Relaxed structures: P6222 NbGe2(10-10) on P-3m1 AgScSe2(10-10)

3 cells of NbGe2(10-10) on 4 of AgScSe2(10-10), with [0001] along [0001]; the film is strained by +4.5% and −2.6% in the plane and +0.5% along its normal. The learned potential PET-MAD placed the film on the substrate, for up to three pairs of terminations. DFT then relaxed up to 6 Å on each side of the interface, with the rest of the substrate held and the rest of the film rigid, and the same atoms of each slab alone.

The interface (28 Ag, 54 Ge, 27 Nb, 28 Sc and 56 Se atoms), relaxed in r2SCAN+rVV10:
193
Lattice="0 6.591 0 -15.5403 0 0 0 0 50.4" pbc="T T F"
Se -13.597 1.601 7.167
Se -9.712 1.601 7.167
Se -5.827 1.601 7.167
Se -1.942 1.601 7.167
Sc -11.656 2.927 8.35
Sc -7.771 2.927 8.35
Sc -3.886 2.927 8.35
Sc -0.001 2.927 8.35
Ag -11.659 6.527 8.407
Ag -7.774 6.527 8.407
Ag -3.889 6.527 8.407
Ag -0.004 6.527 8.407
Se -13.6 4.685 9.261
Se -9.715 4.685 9.261
Se -5.829 4.685 9.261
Se -1.944 4.685 9.261
Se -11.655 1.694 10.646
Se -7.77 1.694 10.646
Se -3.885 1.694 10.646
Se 0 1.694 10.646
Sc -13.598 3.292 11.646
Sc -9.713 3.292 11.646
Sc -5.828 3.292 11.646
Sc -1.943 3.292 11.646
Ag -13.6 6.482 11.585
Ag -9.715 6.482 11.585
Ag -5.83 6.482 11.585
Ag -1.945 6.482 11.585
Se -11.655 4.833 12.758
Se -7.77 4.833 12.758
Se -3.885 4.833 12.758
Se 0 4.833 12.758
Se -13.598 1.758 13.88
Se -9.713 1.758 13.88
Se -5.828 1.758 13.88
Se -1.942 1.758 13.88
Ag -11.655 0 15.001
Ag -7.77 0 15.001
Ag -3.885 0 15.001
Ag 0 0 15.001
Sc -11.655 3.295 15.001
Sc -7.77 3.295 15.001
Sc -3.885 3.295 15.001
Sc 0 3.295 15.001
Se -13.598 4.833 16.123
Se -9.713 4.833 16.123
Se -5.828 4.833 16.123
Se -1.942 4.833 16.123
Se -11.655 1.758 17.244
Se -7.77 1.758 17.244
Se -3.885 1.758 17.244
Se 0 1.758 17.244
Ag -13.598 0 18.366
Ag -9.713 0 18.366
Ag -5.828 0 18.366
Ag -1.942 0 18.366
Sc -13.598 3.295 18.366
Sc -9.713 3.295 18.366
Sc -5.828 3.295 18.366
Sc -1.942 3.295 18.366
Se -11.655 4.833 19.488
Se -7.77 4.833 19.488
Se -3.885 4.833 19.488
Se 0 4.833 19.488
Se -13.598 1.758 20.609
Se -9.713 1.758 20.609
Se -5.828 1.758 20.609
Se -1.942 1.758 20.609
Ag -11.655 0 21.731
Ag -7.77 0 21.731
Ag -3.885 0 21.731
Ag 0 0 21.731
Sc -11.655 3.295 21.731
Sc -7.77 3.295 21.731
Sc -3.885 3.295 21.731
Sc 0 3.295 21.731
Se -13.598 4.833 22.852
Se -9.713 4.833 22.852
Se -5.828 4.833 22.852
Se -1.942 4.833 22.852
Se -11.655 1.758 23.974
Se -7.77 1.758 23.974
Se -3.885 1.758 23.974
Se 0 1.758 23.974
Sc -13.544 3.331 25.025
Sc -1.991 3.335 24.995
Ag -1.986 0.122 25.135
Sc -9.713 3.328 25.1
Sc -5.854 3.346 25.052
Ag -13.496 0.117 25.218
Ag -5.917 0.157 25.343
Ag -9.67 0.135 25.447
Se -0.015 4.924 25.97
Se -11.635 4.891 26.117
Se -3.917 4.951 26.06
Se -7.752 4.858 26.154
Se -13.575 1.996 27.428
Se -1.991 1.995 27.398
Se -9.757 1.884 27.541
Se -5.784 1.88 27.523
Ag -0.027 0.339 28.06
Sc -15.513 3.635 28.18
Sc -3.914 3.67 28.295
Sc -7.8 3.47 28.398
Sc -11.611 3.571 28.44
Se -13.574 5.339 28.941
Se -1.893 5.233 29.139
Se -9.649 5.183 29.19
Ag -3.513 0.869 29.429
Se -5.815 5.024 29.547
Ag -6.526 0.957 30.017
Ag -11.639 0.622 30.084
Nb -8.141 5.156 31.315
Nb -13.429 5.089 31.424
Nb -3.156 5.054 31.361
Ge -2.459 2.542 31.479
Ge -12.415 2.715 31.496
Ge -7.411 2.731 31.622
Ge -14.754 0.737 31.788
Ge -9.421 0.787 31.814
Ge -4.374 0.719 31.904
Ge -10.823 5.016 32.419
Ge -0.558 5.018 32.387
Ge -5.7 4.98 32.535
Nb -12.177 0.614 33.167
Nb -6.929 0.644 33.234
Nb -1.852 0.605 33.231
Nb -14.642 2.926 33.223
Nb -9.519 2.924 33.317
Nb -4.384 2.901 33.388
Ge -3.06 5.045 34.1
Ge -13.425 5.078 34.129
Ge -8.242 5.091 34.079
Ge -14.719 0.666 34.63
Ge -12.119 2.866 34.6
Ge -1.755 2.872 34.585
Ge -4.329 0.64 34.732
Ge -9.53 0.664 34.666
Ge -6.968 2.88 34.666
Nb -10.821 5.066 35.407
Nb -5.659 5.065 35.447
Nb -0.462 5.058 35.414
Ge -12.161 0.682 36.075
Ge -6.991 0.678 36.097
Ge -1.791 0.686 36.075
Ge -14.682 2.852 36.079
Ge -9.512 2.861 36.11
Ge -4.318 2.862 36.122
Ge -13.412 5.06 36.813
Ge -8.231 5.06 36.813
Ge -3.051 5.06 36.813
Nb -14.71 0.653 37.543
Nb -9.53 0.653 37.543
Nb -4.35 0.653 37.543
Nb -12.121 2.872 37.541
Nb -6.941 2.872 37.541
Nb -1.761 2.872 37.541
Ge -10.825 5.057 38.287
Ge -5.645 5.057 38.287
Ge -0.465 5.057 38.287
Ge -12.078 0.667 39.02
Ge -6.898 0.667 39.02
Ge -1.718 0.667 39.02
Ge -14.742 2.861 39.01
Ge -9.562 2.861 39.01
Ge -4.382 2.861 39.01
Nb -13.414 5.058 39.628
Nb -8.234 5.058 39.628
Nb -3.054 5.058 39.628
Ge -14.711 0.63 40.429
Ge -9.531 0.63 40.429
Ge -4.351 0.63 40.429
Ge -12.106 2.9 40.435
Ge -6.926 2.9 40.435
Ge -1.746 2.9 40.435
Ge -10.817 5.063 41.406
Ge -5.637 5.063 41.406
Ge -0.457 5.063 41.406
Nb -12.168 0.654 41.8
Nb -6.988 0.654 41.8
Nb -1.808 0.654 41.8
Nb -14.66 2.875 41.79
Nb -9.48 2.875 41.79
Nb -4.3 2.875 41.79
Ge -13.413 5.057 42.566
Ge -8.232 5.057 42.566
Ge -3.052 5.057 42.566
Ge -14.946 0.597 43.215
Ge -9.766 0.597 43.215
Ge -4.586 0.597 43.215
Ge -11.869 2.938 43.222
Ge -6.689 2.938 43.222
Ge -1.508 2.938 43.222

The strained slab of P6222 NbGe2(10-10) alone (54 Ge and 27 Nb atoms), relaxed in r2SCAN+rVV10:
81
Lattice="0 6.591 0 -15.5403 0 0 0 0 25.6" pbc="T T F"
Nb -13.436 5.064 6.954
Nb -8.255 5.064 6.954
Nb -3.075 5.064 6.954
Ge -14.496 0.821 7.115
Ge -9.316 0.821 7.115
Ge -4.135 0.821 7.115
Ge -12.364 2.721 7.12
Ge -7.184 2.721 7.12
Ge -2.004 2.721 7.12
Ge -10.845 5.066 7.864
Ge -5.665 5.066 7.864
Ge -0.485 5.066 7.864
Nb -12.156 0.611 8.698
Nb -6.976 0.611 8.698
Nb -1.796 0.611 8.698
Nb -14.712 2.929 8.696
Nb -9.531 2.929 8.696
Nb -4.351 2.929 8.696
Ge -13.435 5.065 9.589
Ge -8.254 5.065 9.589
Ge -3.074 5.065 9.589
Ge -14.718 0.663 10.073
Ge -9.538 0.663 10.073
Ge -4.358 0.663 10.073
Ge -12.152 2.876 10.074
Ge -6.972 2.876 10.074
Ge -1.791 2.876 10.074
Nb -10.845 5.066 10.862
Nb -5.665 5.066 10.862
Nb -0.485 5.066 10.862
Ge -12.171 0.689 11.537
Ge -6.991 0.689 11.537
Ge -1.81 0.689 11.537
Ge -14.698 2.851 11.535
Ge -9.518 2.851 11.535
Ge -4.338 2.851 11.535
Ge -13.433 5.067 12.264
Ge -8.253 5.067 12.264
Ge -3.073 5.067 12.264
Nb -14.731 0.66 12.994
Nb -9.551 0.66 12.994
Nb -4.371 0.66 12.994
Nb -12.142 2.879 12.992
Nb -6.962 2.879 12.992
Nb -1.782 2.879 12.992
Ge -10.846 5.064 13.738
Ge -5.666 5.064 13.738
Ge -0.486 5.064 13.738
Ge -12.099 0.674 14.471
Ge -6.919 0.674 14.471
Ge -1.739 0.674 14.471
Ge -14.764 2.868 14.461
Ge -9.584 2.868 14.461
Ge -4.404 2.868 14.461
Nb -13.435 5.065 15.079
Nb -8.255 5.065 15.079
Nb -3.075 5.065 15.079
Ge -14.732 0.637 15.88
Ge -9.552 0.637 15.88
Ge -4.372 0.637 15.88
Ge -12.127 2.907 15.886
Ge -6.947 2.907 15.886
Ge -1.767 2.907 15.886
Ge -10.838 5.07 16.857
Ge -5.658 5.07 16.857
Ge -0.478 5.07 16.857
Nb -14.682 2.882 17.241
Nb -9.502 2.882 17.241
Nb -4.321 2.882 17.241
Nb -12.189 0.661 17.251
Nb -7.009 0.661 17.251
Nb -1.829 0.661 17.251
Ge -13.434 5.064 18.017
Ge -8.254 5.064 18.017
Ge -3.074 5.064 18.017
Ge -14.967 0.604 18.666
Ge -9.787 0.604 18.666
Ge -4.607 0.604 18.666
Ge -11.89 2.945 18.673
Ge -6.71 2.945 18.673
Ge -1.53 2.945 18.673

The interface (28 Ag, 54 Ge, 27 Nb, 28 Sc and 56 Se atoms), relaxed in r2SCAN+rVV10:
193
Lattice="0 6.591 0 -15.5403 0 0 0 0 50.4" pbc="T T F"
Se -13.597 1.601 7.231
Se -9.712 1.601 7.231
Se -5.827 1.601 7.231
Se -1.942 1.601 7.231
Sc -11.656 2.927 8.414
Sc -7.771 2.927 8.414
Sc -3.886 2.927 8.414
Sc -0.001 2.927 8.414
Ag -11.659 6.527 8.471
Ag -7.774 6.527 8.471
Ag -3.889 6.527 8.471
Ag -0.004 6.527 8.471
Se -13.6 4.685 9.326
Se -9.715 4.685 9.326
Se -5.829 4.685 9.326
Se -1.944 4.685 9.326
Se -11.655 1.694 10.71
Se -7.77 1.694 10.71
Se -3.885 1.694 10.71
Se 0 1.694 10.71
Ag -13.6 6.482 11.649
Ag -9.715 6.482 11.649
Ag -5.83 6.482 11.649
Ag -1.945 6.482 11.649
Sc -13.598 3.292 11.71
Sc -9.713 3.292 11.71
Sc -5.828 3.292 11.71
Sc -1.943 3.292 11.71
Se -11.655 4.833 12.822
Se -7.77 4.833 12.822
Se -3.885 4.833 12.822
Se 0 4.833 12.822
Se -13.598 1.758 13.944
Se -9.713 1.758 13.944
Se -5.828 1.758 13.944
Se -1.942 1.758 13.944
Ag -11.655 0 15.065
Ag -7.77 0 15.065
Ag -3.885 0 15.065
Ag 0 0 15.065
Sc -11.655 3.295 15.065
Sc -7.77 3.295 15.065
Sc -3.885 3.295 15.065
Sc 0 3.295 15.065
Se -13.598 4.833 16.187
Se -9.713 4.833 16.187
Se -5.828 4.833 16.187
Se -1.942 4.833 16.187
Se -11.655 1.758 17.308
Se -7.77 1.758 17.308
Se -3.885 1.758 17.308
Se 0 1.758 17.308
Ag -13.598 0 18.43
Ag -9.713 0 18.43
Ag -5.828 0 18.43
Ag -1.942 0 18.43
Sc -13.598 3.295 18.43
Sc -9.713 3.295 18.43
Sc -5.828 3.295 18.43
Sc -1.942 3.295 18.43
Se -11.655 4.833 19.552
Se -7.77 4.833 19.552
Se -3.885 4.833 19.552
Se 0 4.833 19.552
Se -13.598 1.758 20.673
Se -9.713 1.758 20.673
Se -5.828 1.758 20.673
Se -1.942 1.758 20.673
Ag -11.655 0 21.795
Ag -7.77 0 21.795
Ag -3.885 0 21.795
Ag 0 0 21.795
Sc -11.655 3.295 21.795
Sc -7.77 3.295 21.795
Sc -3.885 3.295 21.795
Sc 0 3.295 21.795
Se -13.598 4.833 22.916
Se -9.713 4.833 22.916
Se -5.828 4.833 22.916
Se -1.942 4.833 22.916
Se -11.655 1.758 24.038
Se -7.77 1.758 24.038
Se -3.885 1.758 24.038
Se 0 1.758 24.038
Sc -5.851 3.294 25.123
Sc -1.931 3.288 25.111
Ag -5.902 6.589 25.146
Ag -9.699 0.017 25.239
Ag -1.918 0.003 25.167
Sc -13.579 3.292 25.16
Sc -9.706 3.3 25.157
Ag -13.554 0.015 25.312
Se 0 4.832 26.23
Se -3.925 4.865 26.167
Se -11.602 4.821 26.308
Se -7.779 4.843 26.328
Se -5.931 1.737 27.325
Se -1.922 1.713 27.361
Se -9.654 1.749 27.457
Se -13.553 1.762 27.49
Sc -3.941 3.249 28.238
Sc -0.016 3.31 28.387
Sc -11.601 3.314 28.516
Sc -7.78 3.358 28.47
Ag -4.166 0.088 28.625
Ag -11.334 0.202 29.15
Ag -0.134 0.348 29.227
Se -2.098 4.922 29.221
Se -13.593 5.05 29.206
Se -5.769 4.685 29.759
Ag -8.542 0.499 30.092
Se -9.729 4.574 30.084
Ge -4.04 1.771 30.742
Ge -6.467 2.184 30.862
Ge -10.707 1.833 31.181
Ge -15.452 2.006 31.186
Ge -13.511 4.318 31.501
Ge -2.786 4.274 31.487
Ge -1.305 6.45 32.134
Ge -12.037 6.377 32.176
Ge -6.798 6.288 32.257
Nb -5.351 4.135 32.551
Nb -10.873 4.068 32.691
Nb -8.2 1.852 32.766
Nb -13.234 2.009 32.861
Nb -2.678 1.951 32.893
Nb -0.323 4.118 32.865
Ge -4.116 6.357 33.325
Ge -14.485 6.337 33.456
Ge -9.517 6.269 33.455
Ge -8.122 4.161 33.989
Ge -5.428 1.926 34.109
Ge -10.669 1.924 34.211
Ge -0.218 1.907 34.244
Ge -13.312 4.159 34.322
Ge -2.966 4.183 34.28
Nb -11.97 6.326 35.008
Nb -6.817 6.341 34.979
Nb -1.628 6.352 34.989
Ge -13.29 1.923 35.646
Ge -2.952 1.933 35.637
Ge -8.117 1.974 35.565
Ge -10.624 4.131 35.599
Ge -5.511 4.126 35.575
Ge -0.297 4.138 35.622
Ge -9.375 6.346 36.296
Ge -4.226 6.327 36.289
Ge -14.578 6.331 36.352
Nb -10.694 1.929 37.062
Nb -5.514 1.929 37.062
Nb -0.334 1.929 37.062
Nb -13.286 4.147 37.06
Nb -8.106 4.147 37.06
Nb -2.925 4.147 37.06
Ge -11.991 6.336 37.786
Ge -6.811 6.336 37.786
Ge -1.631 6.336 37.786
Ge -13.259 1.965 38.532
Ge -8.079 1.965 38.532
Ge -2.899 1.965 38.532
Ge -10.718 4.115 38.528
Ge -5.538 4.115 38.528
Ge -0.358 4.115 38.528
Nb -14.58 6.334 39.197
Nb -9.4 6.334 39.197
Nb -4.22 6.334 39.197
Ge -10.658 1.929 40.022
Ge -5.478 1.929 40.022
Ge -0.297 1.929 40.022
Ge -13.318 4.152 40.02
Ge -8.137 4.152 40.02
Ge -2.957 4.152 40.02
Ge -11.986 6.338 40.501
Ge -6.806 6.338 40.501
Ge -1.625 6.338 40.501
Nb -13.24 1.891 41.354
Nb -8.06 1.891 41.354
Nb -2.88 1.891 41.354
Nb -10.739 4.195 41.355
Nb -5.558 4.195 41.355
Nb -0.378 4.195 41.355
Ge -14.573 6.337 42.282
Ge -9.393 6.337 42.282
Ge -4.213 6.337 42.282
Ge -10.861 2.092 42.948
Ge -5.681 2.092 42.948
Ge -0.501 2.092 42.948
Ge -13.104 3.98 42.952
Ge -7.924 3.98 42.952
Ge -2.744 3.98 42.952
Nb -11.985 6.33 43.13
Nb -6.804 6.33 43.13
Nb -1.624 6.33 43.13

The strained slab of P6222 NbGe2(10-10) alone (54 Ge and 27 Nb atoms), relaxed in r2SCAN+rVV10:
81
Lattice="0 6.591 0 -15.5403 0 0 0 0 25.6" pbc="T T F"
Ge -10.485 1.828 6.966
Ge -5.306 1.827 6.967
Ge -0.125 1.827 6.966
Ge -13.522 4.224 6.968
Ge -8.343 4.222 6.966
Ge -3.161 4.224 6.967
Ge -12.004 6.322 7.587
Ge -6.824 6.32 7.586
Ge -1.643 6.321 7.587
Nb -13.235 1.925 8.339
Nb -8.054 1.925 8.339
Nb -2.874 1.925 8.339
Nb -10.774 4.126 8.338
Nb -5.593 4.125 8.338
Nb -0.414 4.126 8.338
Ge -14.594 6.321 8.945
Ge -9.414 6.32 8.942
Ge -4.234 6.321 8.944
Ge -10.686 1.896 9.73
Ge -5.506 1.896 9.73
Ge -0.326 1.897 9.73
Ge -13.322 4.154 9.73
Ge -8.142 4.155 9.73
Ge -2.962 4.154 9.73
Nb -12.004 6.321 10.511
Nb -6.824 6.321 10.511
Nb -1.643 6.321 10.511
Ge -13.338 1.924 11.138
Ge -8.158 1.924 11.138
Ge -2.978 1.924 11.138
Ge -10.669 4.127 11.137
Ge -5.489 4.127 11.137
Ge -0.309 4.127 11.137
Ge -14.594 6.321 11.865
Ge -9.414 6.321 11.865
Ge -4.234 6.321 11.865
Nb -10.708 1.916 12.597
Nb -5.528 1.916 12.597
Nb -0.348 1.916 12.597
Nb -13.299 4.135 12.595
Nb -8.119 4.135 12.595
Nb -2.939 4.135 12.595
Ge -12.005 6.323 13.322
Ge -6.824 6.323 13.322
Ge -1.644 6.323 13.322
Ge -13.273 1.952 14.068
Ge -8.093 1.952 14.068
Ge -2.913 1.952 14.068
Ge -10.732 4.102 14.063
Ge -5.552 4.102 14.063
Ge -0.372 4.102 14.063
Nb -14.594 6.322 14.732
Nb -9.414 6.322 14.732
Nb -4.234 6.322 14.732
Ge -10.671 1.917 15.557
Ge -5.491 1.917 15.557
Ge -0.311 1.917 15.557
Ge -13.331 4.139 15.555
Ge -8.151 4.139 15.555
Ge -2.971 4.139 15.555
Ge -11.999 6.325 16.036
Ge -6.819 6.325 16.036
Ge -1.639 6.325 16.036
Nb -13.254 1.878 16.889
Nb -8.074 1.878 16.889
Nb -2.894 1.878 16.889
Nb -10.752 4.182 16.89
Nb -5.572 4.182 16.89
Nb -0.392 4.182 16.89
Ge -14.587 6.324 17.817
Ge -9.407 6.324 17.817
Ge -4.226 6.324 17.817
Ge -10.875 2.08 18.483
Ge -5.695 2.08 18.483
Ge -0.515 2.08 18.483
Ge -13.118 3.967 18.488
Ge -7.938 3.967 18.488
Ge -2.758 3.967 18.488
Nb -11.998 6.318 18.665
Nb -6.818 6.318 18.665
Nb -1.638 6.318 18.665
